Relaxed point defects in Ag2BeSnTe4 (I-42m)

Each is one defect in a periodic cell, named by the atoms that it adds and removes. Nearby atoms may have rearranged, and its site needn't be the most stable one. Unless it was free, the lattice is the bulk crystal's, which may come from another functional.

One interstitial H atom (Ag8Be4HSn4Te16), relaxed in r2SCAN+rVV10 with the lattice free:
33
Lattice="6.0723 6.0522 -0.0014 -0.0385 6.0872 13.0233 0.1549 -24.3566 -26.0431" pbc="T T T"
Te 1.851 -19.937 -21.101
Te 4.52 -16.509 -21.107
Sn 0.195 -18.261 -19.547
Be 3.243 -15.228 -19.502
Te 1.807 -16.534 -18.006
Te 4.565 -13.826 -17.985
Te 1.472 -13.527 -14.639
Te 4.821 -10.816 -14.57
Sn 3.157 -15.192 -13.099
Be 0.139 -18.223 -13.035
Te 1.524 -10.827 -11.559
Te 4.844 -7.459 -11.553
Ag 0.111 -15.159 -9.799
Ag 3.154 -12.139 -9.755
H 0.752 -8.73 -8.567
Te 1.929 -7.625 -7.991
Te 4.433 -4.464 -8.003
Te 1.742 -4.356 -4.957
Te 4.394 -1.709 -4.946
Ag 3.118 -6.057 -3.296
Ag 6.112 -3.071 -3.292
Te 1.385 -1.302 -1.559
Te 4.751 1.379 -1.569
Be 0.081 -6.061 -0.074
Sn 3.097 -2.996 -0.079
Te 1.364 1.442 1.507
Te 4.677 4.761 1.508
Ag 5.705 2.664 2.898
Ag 3.137 0.081 3.069
Be 3.016 3.081 6.525
Sn 5.992 6.155 6.56
Ag 3.022 6.132 9.728
Ag 0.009 3.086 9.755

One interstitial O atom (Ag16Be8OSn8Te32), relaxed in r2SCAN+rVV10 with the lattice free:
65
Lattice="-12.1587 0.0554 -0.0162 0.0556 -12.1145 0.0255 0.0169 -0.0268 13.0237" pbc="T T T"
Be -12.099 -6.005 0.008
Sn -9.041 -2.97 0.027
Be -12.151 0.051 0.001
Te -4.686 -10.544 1.451
Te -7.443 -7.349 1.508
Te -4.593 -4.77 1.518
Te -10.755 -4.599 1.533
Te -10.729 -10.704 1.557
Te -1.277 -7.447 1.564
Te -1.358 -1.383 1.558
Te -7.367 -1.305 1.575
Ag -2.998 -11.931 3.039
Ag -6.168 -3.254 3.121
Ag -9.152 -6.032 3.235
Ag -9.132 0.015 3.224
Ag -0.023 -9.19 3.321
Ag -6.086 -8.974 3.255
Ag -2.935 -6.104 3.306
Ag 0.016 -3.033 3.29
Te -4.71 -1.357 4.573
Te -7.798 -10.322 4.938
Te -1.643 -10.592 5.028
Te -4.346 -7.752 4.998
Te -10.496 -7.697 4.965
Te -7.724 -4.454 4.998
Te -1.572 -4.445 5.02
Te -10.45 -1.639 4.985
O -3.292 -1.669 5.847
Sn -6.188 -11.995 6.46
Be -2.987 -9.15 6.528
Be -9.103 -8.988 6.521
Sn 0.034 -6.116 6.538
Sn -5.977 -6.047 6.536
Be -9.088 -3.028 6.508
Be -2.791 -2.878 6.558
Sn -12.117 0.002 6.556
Te -4.324 -10.604 8.028
Te -10.374 -4.48 8.044
Te -4.366 -4.28 7.989
Te -7.747 -1.632 8.035
Te -10.434 -10.366 8.063
Te -1.645 -7.76 8.078
Te -7.618 -7.738 8.06
Te -1.352 -1.762 8.27
Ag -9.086 -12.066 9.74
Ag -5.947 -9.192 9.731
Ag -3.046 -5.986 9.658
Ag -6.043 -2.977 9.74
Ag -2.948 -0.105 9.724
Ag 0.033 -9.094 9.808
Ag -8.972 -6.105 9.796
Ag -11.881 -3.186 9.916
Te -4.652 -7.409 11.4
Te -7.388 -10.757 11.483
Te -1.306 -10.789 11.506
Te -10.71 -7.401 11.488
Te -1.347 -4.773 11.498
Te -7.371 -4.646 11.484
Te -4.655 -1.363 11.494
Te -10.693 -1.337 11.532
Sn -2.936 -9.012 12.946
Be -5.97 -12.077 13.024
Sn -9.054 -9.083 13.014
Be -6.006 -6.068 12.981
Sn -2.988 -3.051 13.006

One interstitial C atom (Ag16Be8CSn8Te32), relaxed in r2SCAN+rVV10 with the lattice free:
65
Lattice="-12.0562 -0.0011 0.0036 -0.0011 -12.0562 -0.0036 -0.0038 0.0037 13.1694" pbc="T T T"
Sn -3.042 -9.068 0.053
Be -6.003 -6.051 0.079
Sn -9.022 -2.993 0.056
Sn -3.151 -2.883 0.132
Be -12.039 -0.032 0.082
Be -5.642 -0.392 0.33
Te -10.701 -10.622 1.506
Te -7.469 -7.39 1.506
Te -1.361 -7.384 1.535
Te -10.706 -4.674 1.538
Te -4.67 -4.697 1.636
Te -1.336 -1.364 1.636
Te -4.632 -10.681 1.708
Te -7.409 -1.403 1.711
Ag -9.108 -11.947 3.276
Ag -12.035 -9.005 3.29
Ag -6.144 -8.983 3.276
Ag -9.086 -6.056 3.29
Ag -2.971 -6.055 3.32
Ag -12.035 -3.065 3.324
Ag -2.938 -12.032 3.382
Ag -6.058 -3.097 3.386
Te -4.381 -7.715 4.993
Te -10.375 -1.654 4.997
Te -4.354 -1.68 5.035
Te -7.707 -10.384 5.068
Te -1.587 -10.375 5.072
Te -10.4 -7.691 5.085
Te -7.715 -4.448 5.075
Te -1.625 -4.409 5.061
Be -2.992 -9.013 6.559
Sn -6.032 -6.103 6.584
Sn -12.045 -6.047 6.648
Be -9.078 -3.043 6.563
Be -3.001 -3.033 6.582
Sn -11.988 -0.003 6.587
Sn -6.022 -0.012 6.552
Be -9.049 -9.042 6.654
Te -4.431 -10.305 8.076
Te -4.329 -4.473 8.105
Te -1.561 -1.705 8.105
Te -7.785 -1.604 8.08
Te -10.411 -10.393 8.207
Te -7.698 -7.68 8.207
Te -1.672 -7.688 8.173
Te -10.403 -4.363 8.177
Ag -2.724 -11.804 9.579
Ag -6.286 -3.311 9.582
Ag -0.057 -9.07 9.949
Ag -9.003 -11.982 9.953
Ag -6.11 -9.089 9.953
Ag -3.004 -6.063 9.968
Ag -9.02 -5.978 9.952
Ag -12.027 -3.031 9.972
Te -4.946 -1.088 10.696
Te -10.737 -7.354 11.61
Te -7.099 -10.993 11.662
Te -1.401 -10.751 11.681
Te -4.7 -7.422 11.659
Te -7.339 -4.634 11.685
Te -1.494 -4.54 11.683
Te -10.668 -1.335 11.662
C -4.598 -1.436 12.636
Sn -8.947 -9.144 12.981
Be -0.06 -5.974 13.132

One interstitial N atom (Ag16Be8NSn8Te32), relaxed in r2SCAN+rVV10 with the lattice free:
65
Lattice="-12.0251 0.0188 0.003 0.0188 -12.0251 -0.0031 -0.0034 0.0033 13.2081" pbc="T T T"
Sn -2.992 -9.016 0.052
Be -5.987 -6.021 0.074
Te -10.67 -10.579 1.508
Te -10.628 -4.72 1.453
Te -7.288 -1.381 1.453
Te -1.429 -1.339 1.508
Te -4.62 -10.713 1.574
Te -7.334 -7.378 1.636
Te -1.296 -7.388 1.574
Te -4.63 -4.675 1.636
Ag -8.806 -11.803 3.06
Ag -0.206 -3.203 3.06
Ag -8.929 -5.907 3.325
Ag -6.101 -3.079 3.325
Ag -5.996 -9.1 3.357
Ag -11.964 -8.977 3.387
Ag -2.909 -6.012 3.357
Ag -3.032 -0.045 3.387
Te -10.132 -1.876 4.238
Te -4.253 -7.756 5.01
Te -8.098 -3.911 5.023
Te -1.459 -10.55 5.078
Te -7.704 -10.401 5.098
Te -10.309 -7.574 5.08
Te -1.607 -4.305 5.098
Te -4.434 -1.699 5.08
N -10.522 -1.487 6.172
Sn -6.111 -5.897 6.261
Be -2.898 -9.111 6.543
Be -9.005 -8.968 6.666
Sn -11.99 -5.96 6.656
Be -3.04 -3.003 6.666
Sn -6.048 -0.019 6.656
Sn -11.902 -0.106 6.798
Be -9.568 -2.441 7.002
Te -4.313 -10.386 8.125
Te -1.622 -7.695 8.125
Te -7.524 -7.637 8.063
Te -4.371 -4.485 8.063
Te -10.333 -10.312 8.242
Te -1.697 -1.676 8.242
Te -10.398 -4.366 8.319
Te -7.642 -1.61 8.319
Ag -8.854 -6.072 9.849
Ag -5.936 -3.154 9.849
Ag -3.014 -11.995 9.934
Ag -5.932 -8.975 9.859
Ag -0.014 -8.994 9.934
Ag -3.034 -6.076 9.859
Ag -8.959 -11.93 9.989
Ag -0.078 -3.05 9.989
Te -10.613 -7.328 11.595
Te -4.681 -1.395 11.595
Te -10.69 -1.319 11.632
Te -7.293 -10.58 11.668
Te -1.366 -10.643 11.663
Te -4.642 -7.366 11.705
Te -7.324 -4.685 11.679
Te -1.429 -4.716 11.668
Be -5.946 -12.011 13.149
Be 0.002 -6.062 13.149
Sn -9.016 -2.993 13.136
Be 0.008 -12.017 13.189
Sn -8.982 -8.949 13.193
Sn -3.06 -3.027 13.193

One interstitial F atom (Ag16Be8FSn8Te32), relaxed in r2SCAN+rVV10 with the lattice free:
65
Lattice="-12.1261 -0.0187 0.0107 -0.0187 -12.1261 0.0107 -0.0113 -0.0113 13.0206" pbc="T T T"
Sn -9.13 -9.133 0.024
Be -6.086 -6.09 0.01
Sn -3.026 -3.03 0.03
Be -0.038 -0.042 0.034
Te -4.756 -10.764 1.498
Te -1.419 -7.465 1.528
Te -10.76 -4.76 1.498
Te -4.709 -4.713 1.541
Te -7.461 -1.423 1.528
Te -10.789 -10.792 1.574
Te -7.461 -7.465 1.555
Te -1.385 -1.389 1.605
Ag -3.151 -12.044 3.28
Ag -6.112 -9.147 3.273
Ag -0.043 -9.102 3.26
Ag -3.136 -6.171 3.254
Ag -9.143 -6.116 3.273
Ag -12.04 -3.155 3.28
Ag -6.168 -3.139 3.254
Ag -9.098 -0.047 3.26
Te -1.633 -4.56 4.909
Te -4.556 -1.637 4.909
Te -7.773 -10.498 5.001
Te -1.713 -10.408 5.007
Te -10.495 -7.777 5.001
Te -4.485 -7.769 5.018
Te -7.765 -4.489 5.018
Te -10.404 -1.717 5.007
F -1.434 -1.438 4.99
Be -2.288 -2.292 5.829
Be -9.128 -9.132 6.538
Be -3.052 -9.066 6.549
Be -9.062 -3.055 6.549
Sn -0.007 -0.011 6.485
Sn -6.103 -12.13 6.55
Sn -12.127 -6.107 6.55
Sn -6.108 -6.111 6.612
Te -4.407 -4.411 7.911
Te -10.484 -10.488 8.063
Te -4.424 -10.479 8.079
Te -7.789 -7.793 8.092
Te -1.702 -7.696 8.108
Te -10.475 -4.428 8.079
Te -7.692 -1.706 8.108
Te -1.631 -1.635 8.097
Ag -3.202 -6.009 9.735
Ag -6.006 -3.206 9.735
Ag -6.118 -9.16 9.799
Ag -0.062 -9.156 9.754
Ag -9.157 -6.121 9.799
Ag -0.035 -3.097 9.798
Ag -9.152 -0.066 9.754
Ag -3.094 -0.039 9.798
Te -7.508 -10.819 11.491
Te -1.416 -10.807 11.498
Te -10.816 -7.512 11.491
Te -4.744 -7.465 11.475
Te -7.462 -4.748 11.475
Te -1.451 -4.742 11.477
Te -4.738 -1.455 11.477
Te -10.803 -1.419 11.498
Sn -3.084 -9.13 13.002
Be -0.06 -6.105 13
Sn -9.126 -3.088 13.002
Be -6.102 -0.064 13

One interstitial B atom (Ag16BBe8Sn8Te32), relaxed in r2SCAN+rVV10 with the lattice free:
65
Lattice="-12.2671 -0.0658 0.0714 -0.0654 -12.1359 -0.0075 -0.0747 0.008 12.8046" pbc="T T T"
Be -6.233 -6.219 0.046
Sn -2.852 -2.929 0.41
Te -7.407 -1.53 1.442
Te -4.801 -10.751 1.523
Te -7.628 -7.615 1.521
Te -1.492 -7.39 1.528
Te -10.847 -4.769 1.523
Te -10.813 -10.826 1.603
Te -1.045 -1.162 1.552
Te -5.616 -4.949 2.036
B -3.867 -3.737 2.277
Ag -3.029 -12.075 3.115
Ag -3.266 -5.846 3.112
Ag -12.328 -9.163 3.221
Ag -9.201 -6.141 3.25
Ag -8.968 -0.158 3.236
Ag -6.208 -9.179 3.314
Ag -12.091 -3.061 3.273
Te -4.045 -2.308 4.003
Ag -6.797 -2.11 4.102
Te -1.459 -4.592 4.756
Te -1.795 -10.413 4.874
Te -10.603 -7.826 4.928
Te -4.476 -7.714 4.858
Te -7.906 -10.497 4.995
Te -8.03 -4.377 5.047
Te -10.526 -1.664 5.021
Be -2.982 -3.24 6.068
Sn -6.068 -0.221 6.237
Sn -0.111 -12.1 6.352
Sn -6.2 -6.067 6.377
Be -9.272 -9.155 6.458
Be -3.191 -9.11 6.468
Sn -12.232 -6.251 6.547
Be -9.314 -3.075 6.687
Te -4.483 -4.311 7.746
Te -1.87 -1.663 7.68
Te -4.584 -10.506 7.904
Te -7.866 -7.725 7.94
Te -10.725 -10.49 7.977
Te -1.826 -7.674 7.961
Te -7.844 -1.672 8.045
Te -10.791 -4.425 8.117
Ag -9.316 -12.132 9.636
Ag -6.171 -9.087 9.626
Ag -0.156 -9.081 9.592
Ag -3.196 -5.9 9.605
Ag -0.335 -2.924 9.6
Ag -3.15 -0.062 9.602
Ag -9.28 -6.109 9.654
Ag -6.083 -3.029 9.658
Te -10.943 -1.411 11.245
Te -7.582 -10.792 11.262
Te -1.49 -10.783 11.258
Te -10.989 -7.495 11.318
Te -4.81 -7.391 11.307
Te -7.54 -4.756 11.279
Te -1.554 -4.601 11.414
Te -4.646 -1.484 11.442
Be -12.224 -12.102 12.818
Sn -9.324 -9.211 12.79
Sn -3.157 -9.116 12.792
Be -0.115 -6.06 12.781
Sn -9.279 -3.105 12.756
Be -6.113 -0.031 12.785
